Relaxed structures: amorphous SiO2/HfO2 with an oxide layer of 50% Eu and 50% Sr

Each slab has the added oxide between SiO2 below and HfO2 above. Learned potentials melted, quenched and relaxed it. DFT then relaxed only its middle, for up to 12 steps.

A slab (Eu4Hf24O106Si24Sr4), relaxed in r2SCAN:
162
Lattice="10.5 0 0 0 10.5 0 0 0 29" pbc="T T F"
O 6.974 1.133 5.189
O 1.548 0.157 5.414
O 4.211 0.313 5.37
O 9.504 0.503 5.379
O 8.792 3.213 5.379
Si 8.408 1.641 5.778
O 10.424 8.464 5.907
Si 5.689 0.572 6.04
O 9.564 5.928 6.027
Si 2.854 0.858 6.086
Si 0.152 10.073 6.073
O 3.076 2.492 6.161
Si 8.686 4.574 6.324
O 7.142 5.053 6.306
O 6.045 9.573 6.534
Si 9.586 7.378 6.804
O 4.683 4.481 6.923
O 8.088 7.968 6.904
O 5.433 1.809 7.077
Si 4.251 2.934 7.222
O 8.391 1.663 7.413
Si 5.97 5.375 7.37
O 5.741 6.997 7.449
Si 6.633 8.383 7.447
O 2.651 0.529 7.696
O 0.215 10.229 7.708
O 0.504 2.255 7.751
O 9.149 4.119 7.818
Si 9.465 2.589 8.215
Si 1.196 0.878 8.33
O 10.138 7.206 8.338
O 3.826 2.789 8.762
O 6.43 4.784 8.806
O 6.766 9.087 8.889
O 9.212 2.389 9.778
Si 0.145 6.962 9.837
O 4.307 7.891 9.803
O 1.887 1.182 9.886
O 1.647 7.584 9.931
Si 3.34 2.105 10.12
Si 5.789 8.499 10.116
Eu 8.069 5.267 10.24
O 10.312 5.46 10.205
O 9.586 7.933 10.645
Si 3.034 7.352 10.732
O 4.602 1.354 10.839
O 6.64 7.277 10.804
O 3.038 5.712 11.017
O 7.408 1.064 11.184
Si 8.455 2.309 11.23
O 2.787 3.092 11.296
O 5.686 9.618 11.264
Si 5.893 0.674 11.627
O 7.594 3.597 11.573
Si 2.575 4.543 12.046
O 10.228 10.154 11.972
O 3.109 8.086 12.144
Si 9.606 8.706 12.056
O 9.787 2.364 12.218
O 8.133 6.046 12.402
Si 7.202 7.328 12.364
O 1.008 4.477 12.547
Eu 1.476 0.797 12.565
O 8.054 8.696 12.651
O 10.468 7.751 13.094
O 5.886 0.895 13.252
Si 0.002 3.418 13.266
O 3.477 4.751 13.393
O 6.05 7.148 13.47
O 3.384 1.147 13.792
Eu 3.864 6.959 13.891
O 0.905 2.38 14.14
O 1.617 9.694 14.057
Sr 7.236 4.916 14.277
Si 4.753 0.573 14.403
O 9.461 4.009 14.362
Si 0.652 8.442 14.359
O 4.71 9.46 14.727
O 1.672 7.507 15.224
O 9.905 9.155 15.236
Sr 3.134 3.099 15.283
Sr 7.005 8.503 15.507
O 4.878 1.281 15.896
O 4.675 6.687 15.938
O 9.046 1.228 15.959
O 7.892 6.354 16.037
Eu 2.893 9.417 16.017
Hf 10.094 3.208 16.162
Si 10.044 10.463 16.2
O 1.09 0.475 16.379
O 1.301 3.923 16.422
Sr 1.395 6.194 17.433
O 9.35 4.506 17.452
O 9.595 9.984 17.686
O 3.169 7.966 17.776
O 6.611 10.427 17.79
O 3.22 0.01 17.925
Hf 4.856 6.666 17.894
O 6.622 7.816 17.88
O 6.705 2.429 17.966
O 3.139 2.461 17.95
Hf 8.195 6.293 17.971
O 9.9 7.37 18.006
O 10.171 2.161 18.064
Hf 4.966 1.213 18.153
Hf 8.264 1.04 18.288
Hf 1.534 1.203 18.299
O 6.292 5.256 18.316
O 3.603 5.224 18.396
O 1.173 4.798 19.405
Hf 10.039 8.746 19.43
O 1.213 10.136 19.418
Hf 6.741 3.745 19.494
Hf 2.926 3.792 19.493
Hf 10.014 3.781 19.453
Hf 3.052 9.018 19.485
Hf 6.595 9.076 19.476
O 8.411 4.948 19.705
O 4.901 10.318 19.663
O 4.874 2.687 19.84
O 8.315 10.209 19.751
O 8.344 2.388 19.91
O 1.367 7.749 19.947
O 4.804 7.7 19.858
O 8.248 7.678 19.93
O 1.383 2.357 19.966
O 3.074 3.597 21.574
O 6.585 3.594 21.576
O 10.082 3.596 21.577
O 3.077 8.844 21.569
O 6.585 8.844 21.571
O 10.08 8.845 21.57
O 3.076 1.067 21.768
O 6.582 1.067 21.766
O 10.078 1.068 21.771
O 3.08 6.316 21.769
O 6.578 6.315 21.765
O 10.077 6.315 21.769
Hf 1.327 2.183 22.06
Hf 4.829 2.181 22.053
Hf 8.33 2.185 22.058
Hf 1.327 7.43 22.051
Hf 4.83 7.431 22.054
Hf 8.329 7.433 22.052
Hf 3.077 4.845 23.16
Hf 6.578 4.847 23.16
Hf 10.078 4.846 23.163
Hf 3.077 10.092 23.155
Hf 6.58 10.096 23.156
Hf 10.078 10.093 23.157
O 1.33 3.549 23.536
O 4.825 3.55 23.524
O 8.333 3.55 23.535
O 1.331 8.796 23.526
O 4.83 8.799 23.524
O 8.332 8.799 23.527
O 1.327 0.738 23.586
O 4.829 0.74 23.578
O 8.328 0.742 23.585
O 1.327 5.992 23.584
O 4.83 5.992 23.586
O 8.324 5.994 23.583

A slab (Eu4Hf24O106Si24Sr4), relaxed in r2SCAN:
162
Lattice="10.5 0 0 0 10.5 0 0 0 29" pbc="T T F"
O 3.003 5.303 5.148
O 2.218 7.992 5.182
O 0.328 6.162 5.381
O 0.389 10.054 5.419
O 3.007 0.001 5.711
O 3.948 2.685 5.702
Si 1.937 6.441 5.686
O 8.006 0.011 5.84
O 5.602 4.932 5.928
O 9.13 8.247 5.908
Si 1.809 9.397 5.944
Si 4.059 4.326 5.994
O 8.254 5.712 6.146
Si 9.46 9.825 6.202
Si 9.542 6.713 6.26
Si 3.913 1.186 6.421
O 5.473 0.71 6.577
Si 6.841 5.403 6.926
Si 6.946 0.243 7.083
O 2.064 6.485 7.312
O 3.537 4.511 7.475
O 1.465 8.93 7.507
O 6.519 6.773 7.749
O 9.767 10.467 7.692
O 10.076 6.903 7.786
O 3.166 1.264 7.866
O 7.665 1.368 8.034
O 7.048 4.171 7.981
O 6.835 9.361 7.953
Si 1.074 7.456 8.147
Si 9.141 1.09 8.709
Si 6.793 7.977 8.808
O 10.055 2.446 8.944
Si 2.792 4.468 8.939
O 1.17 4.4 9.049
Si 3.365 1.38 9.424
O 8.199 7.657 9.535
Si 7.304 4.224 9.645
O 3.387 3.042 9.666
O 1.292 7.382 9.707
O 8.912 4.447 9.797
O 4.649 0.456 9.878
Si 10.371 3.754 9.854
O 5.701 8.329 9.903
O 3.251 5.716 9.973
O 8.782 0.54 10.213
O 2.125 0.661 10.182
O 6.66 2.928 10.342
O 6.554 5.458 10.497
O 3.392 8.555 10.466
Si 2.607 7.146 10.613
Si 4.761 9.406 10.651
Si 8.858 7.452 11.034
O 9.726 8.827 11.242
O 0.335 3.371 11.361
O 9.771 6.255 11.466
Si 9.43 10.343 11.561
Eu 6.707 1.154 11.679
Sr 4.471 4.007 11.701
Si 1.878 0.621 11.781
O 0.292 0.585 12.024
Si 6.517 6.22 12.007
O 7.5 7.499 11.992
O 5.356 9.926 12.022
O 2.123 7.21 12.172
O 2.481 2.032 12.287
O 4.975 6.403 12.431
Si 1.415 3.274 12.625
O 2.309 4.597 12.625
O 8.392 0.185 12.718
O 2.495 9.924 12.668
O 7.198 5.139 13.07
Si 2.049 8.45 13.28
O 6.511 2.549 13.381
Sr 0.234 5.929 13.572
O 0.697 2.941 14.026
O 0.613 8.513 13.95
Si 6.488 4.068 14.076
O 4.879 4.327 14.094
O 3.23 8.091 14.339
Hf 3.773 6.023 14.434
Sr 10.015 0.428 14.687
O 3.84 1.74 15.151
O 2.144 5.327 15.233
O 7.145 3.94 15.529
Eu 6.152 1.695 15.632
Eu 3.273 10.133 15.629
Eu 2.235 3.003 15.916
O 4.796 6.136 16.026
O 8.124 0.734 16.086
O 1.366 0.689 16.229
O 5.229 10.371 16.532
Sr 8.357 5.541 17.203
O 0.017 4.303 17.61
O 2.974 4.435 17.755
O 10.319 6.995 17.819
O 6.433 1.906 17.913
O 3.032 9.804 17.928
Hf 8.333 0.648 18.031
O 3.074 1.796 18.007
O 10.09 1.777 18.014
Hf 4.605 5.892 17.979
O 6.413 6.809 18.002
O 2.947 7.049 17.952
Hf 1.333 5.681 18.228
O 9.794 9.772 18.223
Hf 1.23 0.479 18.302
Hf 4.869 0.366 18.431
O 6.91 9.854 18.65
O 5.028 4.241 19.173
O 8.249 4.181 19.195
Hf 3.114 3.159 19.45
Hf 10.102 3.224 19.372
Hf 10.143 8.177 19.404
Hf 6.449 8.109 19.488
Hf 2.993 8.377 19.482
Hf 6.635 3.081 19.552
O 4.74 9.397 19.75
O 1.285 9.471 19.689
O 1.36 4.312 19.757
O 8.263 1.703 19.927
O 1.334 1.784 19.913
O 4.684 6.925 19.91
O 1.299 6.953 19.941
O 8.322 7.385 19.924
O 4.803 1.786 19.99
O 3.042 2.931 21.599
O 6.538 2.932 21.596
O 10.04 2.933 21.596
O 3.042 8.179 21.583
O 6.545 8.182 21.582
O 10.048 8.18 21.58
O 3.043 0.404 21.787
O 6.542 0.406 21.79
O 10.045 0.406 21.784
O 3.045 5.65 21.782
O 6.543 5.653 21.775
O 10.044 5.652 21.78
Hf 1.293 1.52 22.078
Hf 4.792 1.521 22.083
Hf 8.294 1.521 22.079
Hf 1.295 6.767 22.063
Hf 4.794 6.769 22.061
Hf 8.294 6.77 22.061
Hf 3.044 4.185 23.181
Hf 6.543 4.188 23.176
Hf 10.042 4.186 23.178
Hf 3.043 9.428 23.171
Hf 6.544 9.43 23.172
Hf 10.045 9.429 23.168
O 1.293 8.131 23.538
O 4.797 8.136 23.534
O 8.296 8.137 23.534
O 1.293 0.073 23.6
O 4.79 0.077 23.605
O 8.296 0.078 23.601
O 1.289 2.886 23.553
O 4.795 2.889 23.556
O 8.291 2.892 23.552
O 1.294 5.329 23.596
O 4.795 5.334 23.596
O 8.29 5.335 23.595

A slab (Eu4Hf24O106Si24Sr4), relaxed in r2SCAN:
162
Lattice="10.5 0 0 0 10.5 0 0 0 29" pbc="T T F"
O 2.867 2.865 5.242
O 5.545 3.432 5.208
O 0.218 3.483 5.203
O 0.972 0.906 5.34
O 7.656 1.917 5.277
O 0.403 8.743 5.397
O 8.999 10.304 5.396
O 10.279 6.094 5.514
O 8.203 4.44 5.613
Si 1.363 2.436 5.73
Si 7.058 3.302 5.825
O 2.228 7.192 5.926
Si 0.024 10.211 5.918
Si 9.795 4.607 5.964
Si 7.805 0.562 6.142
Si 4.264 2.882 6.088
Si 0.621 7.326 6.137
O 6.435 10.212 6.138
O 4.045 9.175 6.387
O 4.459 1.349 6.616
Si 3.308 7.849 6.935
Si 5.028 10.358 6.92
O 4.31 6.599 7.225
O 4.238 3.925 7.345
O 1.403 2.57 7.352
O 6.815 3.069 7.396
O 10.083 4.404 7.575
O 0.079 10.281 7.556
O 8.265 0.832 7.687
O 0.199 7.421 7.721
O 2.075 5.135 7.757
Si 3.682 5.298 7.979
Si 1.043 3.939 8.152
O 2.537 8.238 8.324
O 5.268 10.115 8.499
Si 9.358 0.05 8.608
Si 6.993 3.162 9.022
Si 1.188 7.672 9.031
O 8.551 2.857 9.434
O 8.384 9.515 9.443
O 5.918 2.068 9.523
O 3.976 5.286 9.545
O 10.208 0.875 9.69
O 0.697 3.656 9.719
Si 5.213 0.623 9.759
O 6.781 4.551 9.929
O 1.692 6.457 10.017
O 0.471 8.627 10.136
O 3.721 0.689 10.32
Si 9.744 3.382 10.394
Si 3.241 6.255 10.636
Si 7.639 9.904 10.85
O 6.097 10.38 10.873
O 4.078 7.51 11.004
O 9.187 4.776 11.07
Si 10.388 0.868 11.308
O 1.477 1.213 11.367
Si 7.538 4.742 11.38
O 8.501 0.6 11.509
Si 3.026 1.252 11.685
O 3.562 2.795 11.726
O 9.948 2.467 11.769
Si 0.405 8.523 11.793
O 7.42 8.625 11.798
O 2.909 5.287 11.951
O 9.668 7.454 12.207
O 10.433 9.998 12.247
O 7.372 6.108 12.298
O 7.197 3.578 12.428
O 1.632 7.909 12.569
Si 8.114 7.533 12.696
Si 3.302 3.936 12.792
Sr 0.617 5.562 12.849
Sr 3.937 8.661 12.995
O 3.416 0.526 13.052
Eu 8.19 1.823 13.437
O 2.061 3.784 13.855
O 4.433 4.211 13.895
O 7.919 7.808 14.278
Sr 6.523 5.003 14.545
O 6.935 0.541 14.812
O 8.024 3.127 15.181
O 1.285 6.022 15.194
O 4.416 6.477 15.183
O 9.398 10.45 15.247
Hf 3.007 5.091 15.331
O 4.373 9.366 15.328
Sr 3.596 1.129 15.425
Hf 7.736 9.327 15.797
O 5.478 2.925 16.194
Hf 7.176 1.828 16.425
Hf 4.587 7.965 16.544
O 6.597 7.616 16.734
Hf 0.003 0.275 16.877
O 1.482 1.603 17.035
Eu 0.494 7.082 16.992
O 3.232 4.233 17.078
O 1.435 9.313 17.093
O 6.719 10.392 17.235
O 9.001 1.73 17.333
O 9.147 8.955 17.33
O 2.896 7.05 17.404
O 9.166 5.761 17.896
Hf 4.869 3.283 18.022
O 3.911 1.587 18.226
O 4.351 9.067 18.293
O 6.625 2.295 18.496
O 5.149 5.234 18.549
O 1.172 5.507 18.546
Eu 7.103 6.289 18.471
Hf 1.917 1.95 18.944
Hf 3.114 5.598 18.926
Hf 2.393 8.909 18.884
O 10.416 0.424 18.994
Eu 5.558 0.191 19.165
O 0.493 8.075 19.204
Hf 8.847 2.013 19.282
O 0.163 3.094 19.26
Hf 9.366 9.108 19.391
Hf 10.043 4.999 19.481
O 2.93 3.657 19.692
O 2.511 0.206 19.827
O 8.274 3.918 19.825
O 7.947 0.224 19.864
O 2.915 7.28 19.938
O 8.087 7.569 19.865
O 4.155 2.038 21.477
O 9.406 2.039 21.479
O 4.157 5.54 21.48
O 9.408 5.539 21.48
O 4.157 9.038 21.48
O 9.407 9.038 21.479
O 1.628 2.037 21.674
O 6.879 2.036 21.673
O 1.628 5.535 21.675
O 6.879 5.535 21.675
O 1.629 9.034 21.675
O 6.878 9.036 21.675
Hf 2.742 0.286 21.962
Hf 7.992 0.286 21.962
Hf 2.742 3.785 21.963
Hf 7.994 3.785 21.963
Hf 2.743 7.285 21.964
Hf 7.993 7.287 21.963
Hf 0.156 2.034 23.063
Hf 5.406 2.034 23.063
Hf 0.156 5.534 23.065
Hf 5.407 5.534 23.064
Hf 0.157 9.033 23.064
Hf 5.407 9.034 23.063
O 4.11 0.289 23.436
O 9.361 0.288 23.436
O 4.111 3.788 23.435
O 9.36 3.788 23.437
O 4.11 7.288 23.438
O 9.36 7.289 23.439
O 1.302 0.284 23.485
O 6.552 0.284 23.486
O 1.302 3.784 23.488
O 6.553 3.784 23.487
O 1.301 7.282 23.488
O 6.551 7.283 23.487

A slab (Eu4Hf24O106Si24Sr4), relaxed in r2SCAN:
162
Lattice="10.5 0 0 0 10.5 0 0 0 29" pbc="T T F"
O 1.528 5.65 5.232
O 10.086 7.745 5.332
O 2.357 2.89 5.434
O 7.409 8.107 5.42
O 4.692 8.739 5.373
O 2.846 0.21 5.481
O 0.362 1.265 5.508
O 3.949 4.829 5.857
Si 0.961 7.053 5.914
O 2.122 8.178 5.852
O 8.904 10.155 5.901
Si 1.901 1.433 5.995
Si 2.369 4.428 5.987
O 8.444 2.309 6.133
O 6.804 4.389 6.146
Si 8.849 8.543 6.053
Si 3.306 9.261 6.08
Si 5.981 8.136 6.184
Si 9.491 1.085 6.353
Si 5.364 5.053 6.627
O 5.612 6.641 6.667
Si 8.04 3.655 6.956
O 9.398 4.539 7.208
O 1.598 4.3 7.443
O 0.579 6.617 7.431
O 6.166 9.104 7.491
O 1.927 1.31 7.628
O 8.875 8.168 7.627
O 3.611 9.394 7.679
O 9.86 1.13 7.94
Si 0.256 5.11 7.946
O 5.057 4.369 8.058
O 7.438 3.297 8.434
Si 4.966 9.235 8.57
Si 0.757 1.27 8.745
Si 6.056 3.73 9.204
Si 8.607 8.011 9.173
O 7.693 6.667 9.281
O 4.885 7.838 9.384
O 0.121 5.202 9.556
O 5.136 10.451 9.584
O 0.696 2.546 9.748
O 0.953 10.481 9.722
O 9.96 7.692 10.017
O 7.866 9.207 9.959
O 5.202 2.672 10.084
O 6.567 4.665 10.42
Si 7.373 5.996 10.718
Si 10.252 6.255 10.73
Si 4.815 7.448 10.94
O 2.828 3.155 11.137
Si 5.26 10.452 11.192
Si 1.223 2.781 11.292
Si 0.544 10.497 11.302
O 9.442 0.172 11.441
O 3.765 6.431 11.408
Si 4.313 2.593 11.451
O 8.82 5.797 11.472
O 6.33 6.956 11.522
Si 8.084 9.815 11.475
O 6.77 0.282 11.665
O 4.836 8.95 11.737
O 4.239 1.01 11.815
O 0.887 6.545 11.843
O 1.187 1.305 12.007
O 1.127 9.211 12.038
O 0.567 3.892 12.204
O 8.066 8.748 12.661
O 4.809 3.399 12.765
Si 1.13 7.835 12.878
Sr 2.779 4.998 12.967
O 2.511 7.681 13.661
Eu 5.99 8.119 13.691
O 10.36 7.727 13.849
Sr 9.874 5.037 14.07
O 5.925 1.806 14.539
Si 4.925 3.065 14.453
O 9.353 0.134 14.746
O 7.608 6.859 14.79
Hf 8.841 8.715 14.766
O 3.421 2.888 15.01
O 6.904 9.61 15.023
O 5.557 4.429 15.062
O 1.719 5.472 15.101
O 8.74 2.981 15.225
Hf 7.7 1.263 15.269
O 4.811 7.141 15.256
Sr 1.215 0.434 15.552
Hf 2.832 7.08 15.664
Hf 6.504 5.835 16.13
O 9.68 8.345 16.449
O 2.617 8.911 16.444
O 0.621 2.487 16.508
Eu 2.34 3.895 16.901
Hf 9.488 3.363 17.118
Sr 5.426 9.36 17.065
O 7.406 1.254 17.159
O 7.754 4.625 17.153
O 3.165 6.008 17.293
O 0.168 4.908 17.646
O 6.112 6.895 17.7
O 0.594 10.445 17.92
O 3.766 0.476 18.044
O 7.652 9.376 18.192
Hf 9.659 8.938 18.307
O 4.085 3.805 18.488
Hf 2.487 9.24 18.494
O 0.965 7.891 18.74
O 9.174 2.325 18.84
O 3.917 7.969 19.001
O 1.951 2.497 19.101
Hf 7.405 0.682 19.197
Hf 3.855 5.909 19.181
Eu 7.187 4.047 19.257
O 9.024 7.358 19.317
Hf 0.464 1.293 19.442
Hf 3.926 1.932 19.361
O 5.995 2.166 19.422
Hf 0.166 6.055 19.352
Eu 6.807 7.76 19.686
O 2.069 5.377 19.898
O 5.912 10.031 19.929
O 9.251 10.41 19.909
O 9.162 4.88 19.995
O 5.691 5.483 19.975
O 2.047 10.476 20.017
O 0.394 1.191 21.557
O 3.895 1.19 21.559
O 7.397 1.193 21.558
O 0.397 6.44 21.556
O 3.896 6.44 21.554
O 7.395 6.442 21.556
O 0.4 3.914 21.752
O 3.898 3.913 21.753
O 7.398 3.915 21.752
O 0.402 9.165 21.754
O 3.898 9.164 21.754
O 7.398 9.165 21.753
Hf 2.149 5.028 22.04
Hf 5.648 5.029 22.04
Hf 9.149 5.029 22.039
Hf 2.151 10.279 22.044
Hf 5.648 10.279 22.043
Hf 9.15 10.278 22.041
Hf 0.398 2.442 23.141
Hf 3.898 2.443 23.143
Hf 7.399 2.443 23.141
Hf 0.399 7.692 23.14
Hf 3.898 7.691 23.141
Hf 7.397 7.693 23.14
O 9.148 1.146 23.513
O 2.146 1.151 23.513
O 5.648 1.15 23.513
O 2.15 6.4 23.51
O 5.646 6.399 23.511
O 9.147 6.397 23.511
O 2.149 3.591 23.57
O 5.649 3.591 23.567
O 9.148 3.588 23.564
O 2.149 8.84 23.572
O 5.648 8.84 23.569
O 9.149 8.837 23.564

A slab (Eu4Hf24O106Si24Sr4), relaxed in r2SCAN:
162
Lattice="10.5 0 0 0 10.5 0 0 0 29" pbc="T T F"
O 2.196 9.582 5.091
O 3.457 1.497 5.23
O 4.907 9.695 5.25
O 2.229 6.995 5.376
O 3.56 4.339 5.473
O 10.252 8.343 5.607
Si 3.481 10.419 5.661
Si 1.383 8.343 5.81
O 7.583 8.795 5.861
Si 2.72 5.62 6.14
Si 3.714 2.834 6.16
Si 6.082 9.27 6.326
O 9.355 0.16 6.446
O 10.402 2.577 6.371
O 1.267 4.969 6.461
Si 9.071 9.065 6.517
O 5.261 2.635 6.681
O 6.335 0.138 7.141
Si 0.986 3.529 7.135
Si 9.438 1.567 7.227
O 5.471 8.047 7.19
O 2.467 2.821 7.257
O 3.37 10.364 7.302
O 7.912 2.169 7.38
O 3.667 6.087 7.386
O 1.453 8.596 7.416
Si 6.341 1.71 7.497
O 9.073 8.654 8.106
Si 4.519 7.212 8.199
Si 2.511 9.425 8.32
O 0.241 3.894 8.508
O 10.253 1.353 8.621
O 9.43 6.233 8.847
O 3.45 8.221 8.91
O 5.901 2.319 8.981
O 5.394 6.754 9.409
Si 9.17 7.701 9.4
Si 10.447 5.082 9.583
O 1.732 10.067 9.551
Si 5.662 3.565 10.026
O 4.134 4.186 10
O 6.747 4.81 10.01
O 1.528 5.338 10.036
Si 9.992 1.358 10.212
O 8.437 1.804 10.315
O 7.811 7.46 10.288
O 10.411 8.119 10.353
Si 6.527 6.381 10.481
Si 2.889 4.876 10.844
Si 0.908 9.363 10.809
O 0.573 2.355 10.895
O 9.604 4.732 10.956
O 10.225 10.492 11.071
O 6.048 2.833 11.425
Si 7.435 1.999 11.58
O 3.275 6.099 11.795
O 6.922 0.479 11.899
O 1.923 8.949 11.935
O 2.538 3.688 11.962
O 6.077 6.688 11.972
Si 1.283 2.695 12.306
Si 9.326 4.23 12.505
Eu 3.966 8.123 12.548
O 8.394 2.868 12.587
O 0.273 3.717 13.114
Si 6.034 0.124 13.232
Sr 8.026 7.59 13.174
O 1.68 1.553 13.325
O 4.484 0.51 13.353
O 8.858 5.34 13.542
O 6.051 9.03 13.508
Eu 2.559 5.372 13.986
O 6.945 0.998 14.269
O 3.302 7.338 14.369
Eu 3.42 1.827 14.836
O 4.046 3.985 14.933
Sr 10.345 0.476 14.958
O 6.957 3.661 15.279
O 0.314 8.578 15.358
O 8.304 9.225 15.366
Si 6.979 2.044 15.505
O 0.999 5.336 15.484
Eu 9.503 4.683 15.85
Sr 5.947 9.043 16.048
O 1.662 1.652 16.146
O 8.736 6.785 16.107
Si 9.412 8.299 16.069
O 5.468 1.714 16.163
O 8.444 1.765 16.159
Hf 5.409 4.432 16.351
O 5.017 6.33 16.537
Sr 1.733 7.21 16.9
O 4.234 3.522 17.746
O 7.157 5.237 17.731
O 9.728 8.367 17.729
O 10.291 0.396 17.809
O 6.807 0.221 17.904
O 10.139 2.978 17.892
O 3.682 8.613 17.862
O 3.315 0.895 18.137
Hf 1.363 1.659 18.085
O 6.886 2.767 18.123
O 10.216 5.633 18.057
O 6.714 7.95 18.131
Hf 8.554 1.511 18.244
Hf 5.205 1.58 18.343
Hf 8.454 6.737 18.354
Hf 4.771 6.978 18.451
O 3.005 5.932 18.643
Hf 6.897 4.215 19.527
Hf 10.183 4.235 19.473
Hf 3.54 4.283 19.509
Hf 6.829 9.453 19.54
Hf 10.345 9.475 19.46
Hf 3.244 9.709 19.513
O 1.647 3.277 19.641
O 8.585 0.115 19.721
O 1.451 0.312 19.663
O 5.264 5.425 19.703
O 5.121 0.147 19.777
O 8.516 5.405 19.911
O 1.544 8.316 19.883
O 5.108 2.866 20.02
O 8.65 2.862 19.952
O 8.606 8.097 19.979
O 5.038 8.194 20.059
O 3.344 4.091 21.635
O 6.847 4.093 21.634
O 10.345 4.093 21.634
O 3.341 9.34 21.616
O 6.844 9.34 21.618
O 10.345 9.341 21.616
O 3.349 1.567 21.824
O 6.848 1.569 21.826
O 10.346 1.57 21.825
O 3.346 6.815 21.819
O 6.846 6.814 21.817
O 10.345 6.814 21.817
Hf 1.598 2.683 22.12
Hf 5.097 2.683 22.121
Hf 8.597 2.685 22.12
Hf 1.596 7.932 22.101
Hf 5.096 7.931 22.1
Hf 8.597 7.93 22.101
Hf 3.347 0.093 23.203
Hf 6.848 0.095 23.205
Hf 10.347 0.095 23.203
Hf 3.346 5.352 23.214
Hf 6.846 5.351 23.215
Hf 10.346 5.351 23.213
O 1.597 1.245 23.64
O 5.099 1.244 23.643
O 8.597 1.243 23.642
O 1.594 4.059 23.589
O 5.096 4.059 23.589
O 8.595 4.059 23.59
O 1.595 6.501 23.634
O 5.096 6.501 23.636
O 8.595 6.5 23.636
O 1.597 9.306 23.569
O 5.095 9.306 23.567
O 8.599 9.304 23.568

A slab (Eu4Hf24O106Si24Sr4), relaxed in r2SCAN:
162
Lattice="10.5 0 0 0 10.5 0 0 0 28" pbc="T T F"
O 2.8 1.732 5.055
O 3.78 4.45 5.148
O 2.109 9.531 5.288
O 5.702 6.305 5.403
O 2.849 6.98 5.48
Si 3.501 2.99 5.837
Si 4.111 5.93 5.799
O 8.087 7.658 5.874
Si 2.239 0.499 5.986
Si 1.842 8.138 6.129
O 0.204 7.961 6.186
O 4.866 2.257 6.327
O 8.111 5.045 6.276
Si 7.133 6.383 6.276
O 0.777 1.049 6.413
O 9.102 10.183 6.391
Si 9.228 8.556 6.643
O 8.94 2.442 6.7
Si 9.775 1.052 7
O 2.535 3.349 7.102
O 3.264 0.193 7.267
Si 8.142 3.76 7.301
O 4.159 5.885 7.423
O 6.579 3.515 7.579
O 2.259 8.384 7.698
Si 5.511 2.351 7.802
O 6.653 6.576 7.818
O 4.837 8.443 7.832
O 8.918 8.432 8.234
Si 3.508 9.333 8.161
Si 5.133 6.892 8.266
O 6.283 1.079 8.447
O 9.939 0.973 8.62
Si 2.794 3.078 8.671
O 8.663 4.085 8.812
O 4.367 2.756 8.871
O 1.856 1.93 9.266
O 2.367 4.438 9.432
O 3.453 9.663 9.687
Si 0.452 1.358 9.831
Si 8.602 8.569 9.819
O 5.027 6.772 9.866
Si 6.855 0.772 9.991
O 7.97 10.062 10.004
Si 7.96 3.826 10.245
O 7.45 2.294 10.418
O 6.668 4.818 10.401
O 7.502 7.466 10.407
O 0.788 0.107 10.748
Si 6.367 6.37 10.711
O 1.582 6.627 10.711
O 9.914 8.207 10.703
O 10.296 2.425 10.852
Si 2.205 5.156 10.852
O 5.735 0.432 11.057
O 8.93 4.412 11.418
O 3.683 5.009 11.526
Si 0.576 7.543 11.646
Sr 4.329 8.949 11.651
O 1.198 4.358 11.848
Sr 4.598 2.35 11.865
Si 10.246 3.603 11.966
O 1.617 8.701 12.181
O 5.808 6.512 12.253
Si 1.272 10.297 12.253
O 2.714 0.524 12.627
Si 4.545 5.519 12.852
O 0.039 6.806 12.964
O 0.254 0.118 13.419
O 5.225 4.203 13.438
O 10.089 3.372 13.525
O 3.577 6.381 13.762
O 4.458 1.563 14.13
O 4.064 9.358 14.103
Si 3.444 0.331 14.195
Sr 7.774 6.379 14.245
Eu 1.129 5.372 14.511
O 8.182 8.724 14.584
O 2.183 3.467 14.812
Eu 0.462 1.819 14.914
Sr 0.13 8.574 15.22
O 2.298 0.466 15.358
Eu 4.252 3.387 15.416
O 9.683 5.896 15.567
Si 7.918 9.913 15.625
O 6.483 0.145 15.684
O 9.191 0.519 15.65
Eu 4.291 7.721 15.657
O 5.902 6.109 15.809
O 2.104 6.779 15.989
O 4.131 1.721 17.145
O 8.375 9.325 17.139
O 0.586 1.768 17.243
O 3.791 9.641 17.336
O 7.615 4.257 17.436
O 3.961 4.415 17.408
O 0.745 4.462 17.36
O 5.957 8.7 17.423
O 0.721 9.723 17.396
Hf 5.704 0.397 17.537
Hf 9.389 5.496 17.519
Hf 2.367 0.563 17.614
O 4.168 6.809 17.709
Hf 9.47 0.525 17.794
O 7.59 1.282 17.784
Hf 6.046 5.852 17.849
Hf 2.28 5.916 17.87
O 7.914 6.775 18.009
O 0.223 6.925 18.1
Hf 7.411 8.514 18.878
O 2.379 2.05 19.041
Hf 7.555 2.969 19
Hf 0.645 3.19 18.964
Hf 4.106 3.156 18.974
Hf 4.279 8.407 18.987
O 5.727 2.002 19.072
Hf 0.774 8.565 19.058
O 9.464 2.018 19.209
O 2.424 7.411 19.229
O 5.852 4.492 19.403
O 9.457 4.546 19.395
O 9.38 9.621 19.406
O 2.346 9.936 19.426
O 2.323 4.577 19.472
O 5.907 7.218 19.456
O 5.848 9.912 19.457
O 0.619 3.418 21.092
O 4.12 3.417 21.088
O 7.62 3.416 21.09
O 0.619 8.667 21.088
O 4.12 8.665 21.089
O 7.619 8.666 21.09
O 0.62 0.694 21.286
O 4.12 0.693 21.285
O 7.62 0.694 21.286
O 0.621 5.945 21.282
O 4.12 5.944 21.286
O 7.621 5.943 21.286
Hf 2.369 4.831 21.574
Hf 5.87 4.831 21.574
Hf 9.371 4.83 21.573
Hf 2.369 10.081 21.571
Hf 5.87 10.08 21.573
Hf 9.369 10.082 21.573
Hf 0.62 2.167 22.674
Hf 4.12 2.167 22.672
Hf 7.62 2.168 22.674
Hf 0.621 7.416 22.672
Hf 4.12 7.417 22.673
Hf 7.622 7.416 22.673
O 2.373 3.461 23.046
O 5.866 3.461 23.047
O 9.367 3.463 23.048
O 2.368 8.711 23.044
O 5.87 8.711 23.047
O 9.369 8.711 23.046
O 2.369 1.02 23.096
O 5.87 1.021 23.098
O 9.37 1.022 23.098
O 2.369 6.27 23.098
O 5.871 6.271 23.098
O 9.373 6.27 23.098
